Relaxed surfaces of BiTeI (F-43m)

Miller indices refer to the conventional cell with roughly a = 12.7 Å. A slab's termination, or an adsorbate's site, needn't be the most stable one. Unless it was free, the lattice is the bulk crystal's, which may come from another functional.

A (100) slab (8 Bi, 8 I and 8 Te atoms), relaxed in r2SCAN+rVV10:
24
Lattice="8.7789 0 0 0 8.7789 0 0 0 23.7986" pbc="T T F"
I 0 2.152 7.307
Te 4.389 2.177 7.262
I 0 6.627 7.307
Te 4.389 6.602 7.262
Bi 2.245 4.389 7.424
Bi 6.534 4.389 7.424
Bi 4.389 2.284 10.219
Bi 4.389 6.495 10.219
I 2.075 0 10.273
I 6.704 0 10.273
Te 2.168 4.389 10.347
Te 6.611 4.389 10.347
Te 0 2.221 13.451
I 4.389 2.315 13.525
I 4.389 6.464 13.525
Te 0 6.558 13.451
Bi 2.106 0 13.579
Bi 6.673 0 13.579
Bi 0 2.144 16.375
Bi 0 6.635 16.375
Te 2.212 0 16.537
Te 6.567 0 16.537
I 2.238 4.389 16.491
I 6.541 4.389 16.491

A (210) slab (16 Bi, 16 I and 16 Te atoms), relaxed in r2SCAN+rVV10:
48
Lattice="12.4152 0 0 -6.2076 13.8806 0 0 0 26.989" pbc="T T F"
Te -1.534 10.404 7.282
Bi 1.353 10.47 7.577
I -1.399 6.252 8.573
I -4.643 13.148 8.614
Te 1.579 13.148 8.68
Bi -1.602 13.111 8.886
Te 10.871 2.084 10.034
Bi -1.612 9.019 10.008
I 7.75 9.099 9.98
I 4.736 2.091 10.068
Te 1.557 9.015 10.084
Bi 1.522 2.133 10.244
I 4.736 11.764 11.304
Bi -1.482 4.758 11.399
I 7.713 4.787 11.409
Bi 1.468 11.748 11.378
Te 1.574 4.9 11.455
Te -1.586 11.794 11.481
Te 1.591 0.724 12.794
I 7.665 0.825 12.768
Bi 10.995 0.871 12.788
Bi 7.636 7.532 12.818
Te 4.634 7.589 12.78
I -1.46 7.709 12.891
I 4.747 3.395 14.098
Te -1.573 3.516 14.209
Bi 1.428 3.572 14.171
Bi 4.788 10.233 14.201
I 1.458 10.28 14.221
Te -4.617 10.381 14.195
Te 7.781 6.204 15.534
Te -1.586 13.191 15.508
I 1.506 6.317 15.58
Bi 4.726 6.346 15.59
Bi 1.468 13.237 15.611
I 4.736 13.221 15.685
Bi 7.73 8.972 16.745
Te 7.765 2.089 16.905
I -1.472 9.013 16.921
I 1.542 2.005 17.009
Bi 4.596 2.085 16.981
Te 4.663 9.02 16.955
Bi -1.602 11.874 18.103
Te 1.579 11.837 18.309
I 4.809 4.852 18.416
I -4.643 11.837 18.375
Bi 7.561 0.634 19.412
Te 4.673 0.701 19.707

A (110) slab (12 Bi, 12 I and 12 Te atoms), relaxed in r2SCAN+rVV10:
36
Lattice="8.7789 0 0 0 12.4152 0 0 0 27.8652" pbc="T T F"
I 0 7.574 7.308
Te 4.389 7.751 7.348
Bi 4.389 4.843 7.661
Bi 2.267 7.813 9.547
Bi 6.512 7.813 9.547
I 2.262 10.866 9.506
I 6.517 10.866 9.506
Te 2.219 4.644 9.57
Te 6.56 4.644 9.57
I 4.389 1.454 11.629
Te 0 1.546 11.719
Bi 4.389 4.811 11.689
I 0 7.636 11.835
Te 4.389 7.801 11.765
Bi 0 10.96 11.819
Bi 2.077 1.384 13.933
Bi 6.702 1.384 13.933
I 2.051 4.739 13.933
I 6.728 4.739 13.933
Te 2.193 10.814 13.933
Te 6.586 10.814 13.933
I 0 7.636 16.03
Bi 0 10.96 16.046
Te 0 1.546 16.146
Te 4.389 7.801 16.101
I 4.389 1.454 16.237
Bi 4.389 4.811 16.176
Te 2.219 4.644 18.295
Te 6.56 4.644 18.295
Bi 2.267 7.813 18.318
Bi 6.512 7.813 18.318
I 2.262 10.866 18.359
I 6.517 10.866 18.359
Bi 4.389 4.843 20.204
Te 4.389 7.751 20.517
I 0 7.574 20.557

A (311) slab (12 Bi, 12 I and 12 Te atoms), relaxed in r2SCAN+rVV10 with the first 17 atoms held:
36
Lattice="8.7789 0 0 -4.3894 14.5581 0 0 0 26.5046" pbc="T T F"
Te 2.175 5.95 11.006
Te 6.603 5.95 11.006
I 0 13.092 11.019
Te 4.389 13.223 10.973
Bi 4.389 7.861 11.788
Bi 2.062 0.622 12.015
Bi 6.717 0.622 12.015
I -2.076 9.962 12.79
I 2.076 9.962 12.79
Te 0 2.67 12.861
I 4.389 2.718 12.992
Bi 4.389 12.071 13.773
Te 0 6.606 14.717
Te -2.175 13.891 14.749
Te 2.175 13.891 14.749
I 4.389 6.474 14.762
Bi 0 1.243 15.531
I 0 5.238 7.345
Te 4.389 5.266 7.275
Bi 2.248 7.198 8.375
Bi 6.531 7.198 8.375
I 2.102 2.008 9.192
I 6.677 2.008 9.192
I 0 9.292 9.207
Te 4.389 9.284 9.214
Bi 4.389 3.975 9.944
Bi -2.124 8.593 15.635
Bi 2.124 8.593 15.635
Te 0 10.624 16.509
I 2.248 3.408 16.657
I 6.531 3.408 16.657
I 4.389 10.633 16.805
Bi 0 5.336 17.355
Te -2.184 7.357 18.459
Te 2.184 7.357 18.459
Bi 0 9.154 19.047

A (331) slab (16 Bi, 16 I and 16 Te atoms), relaxed in r2SCAN+rVV10 with the first 23 atoms held:
48
Lattice="8.7789 0 0 4.3894 19.1331 0 0 0 27.9343" pbc="T T F"
Te 4.389 9.081 11.614
I 6.703 18.711 11.579
I 10.855 18.711 11.579
I 8.779 9.009 11.733
Bi 4.389 6.103 12.16
Bi 6.717 15.517 12.332
Bi 10.841 15.517 12.332
I 4.389 2.912 12.926
Te 8.779 3.03 13.001
Te 6.565 12.574 13.026
Te 10.993 12.574 13.026
Bi 8.779 0.122 13.842
I 2.076 6.627 14.427
I 6.703 6.627 14.427
Te 8.779 16.13 14.462
I 4.389 16.058 14.581
Bi 8.779 13.152 15.008
Bi 2.062 3.433 15.18
Bi 6.717 3.433 15.18
I 8.779 9.961 15.775
Te 4.389 10.079 15.849
Te 2.214 0.49 15.874
Te 6.565 0.49 15.874
I 8.779 7.826 7.343
Te 4.389 8.057 7.337
Bi 4.389 5.286 8.253
I 6.512 11.543 8.726
I 11.045 11.543 8.726
Bi 2.259 8.629 9.456
Bi 6.519 8.629 9.456
Te 2.223 5.482 10.172
Te 6.556 5.482 10.172
I 4.389 14.979 10.229
Te 8.779 15.125 10.16
Bi 8.779 12.25 10.971
Bi 4.389 7.229 16.641
Te 8.779 3.959 17.383
I 6.497 13.587 17.382
I 11.061 13.587 17.382
I 4.389 3.89 17.465
Bi 8.779 1.048 17.697
Bi 6.525 10.653 17.988
Bi 11.032 10.653 17.988
Te 2.214 7.525 18.723
Te 6.565 7.525 18.723
Te 4.389 11.061 20.141
I 8.779 10.898 20.244
Bi 4.389 8.169 20.523

A (211) slab (20 Bi, 20 I and 20 Te atoms), relaxed in r2SCAN+rVV10 with the first 30 atoms held:
60
Lattice="8.7789 0 0 0 21.5037 0 0 0 29.5341" pbc="T T F"
Bi 4.389 8.01 12.167
Te 0 2.712 12.321
I 0 13.295 12.321
Te 4.389 13.432 12.298
Bi 0 18.979 12.321
I 4.389 2.736 12.457
I 2.076 9.904 13.519
I 6.703 9.904 13.519
Te 2.214 20.6 13.599
Te 6.565 20.6 13.599
Bi 2.328 15.178 13.665
Bi 6.451 15.178 13.665
Bi 0 0.842 14.701
Te 0 6.264 14.833
I 4.389 6.127 14.855
Bi 4.389 11.811 14.855
Te 4.389 17.047 14.855
I 0 17.072 14.992
I 2.313 2.736 16.054
I 6.466 2.736 16.054
Te 2.175 13.432 16.133
Te 6.603 13.432 16.133
Bi 2.062 8.01 16.199
Bi 6.717 8.01 16.199
Bi 4.389 15.178 17.236
Bi 0 4.643 17.389
Te 0 9.879 17.389
I 0 20.463 17.389
Te 4.389 20.6 17.367
I 4.389 9.904 17.526
Te 4.389 6.276 7.298
I 0 6.222 7.366
I 2.139 2.722 8.518
I 6.64 2.722 8.518
Bi 2.242 7.95 8.741
Bi 6.537 7.95 8.741
Bi 4.389 4.494 9.67
Te 0 20.588 9.766
I 0 9.891 9.915
Te 4.389 9.876 9.91
I 4.389 20.509 9.892
Bi 2.103 0.83 11.043
Bi 6.676 0.83 11.043
Te 2.179 6.246 11.11
Te 6.6 6.246 11.11
I 2.291 17.049 11.197
I 6.488 17.049 11.197
Bi 2.259 0.845 18.634
Bi 6.52 0.845 18.634
Te 2.168 6.294 18.781
Te 6.611 6.294 18.781
I 2.135 17.17 18.772
I 6.643 17.17 18.772
Bi 0 8.028 19.653
Te 4.389 2.728 19.828
Bi 4.389 18.885 19.756
I 0 2.771 20.103
Te 2.198 20.73 21.222
Te 6.581 20.73 21.222
Bi 4.389 0.89 22.101
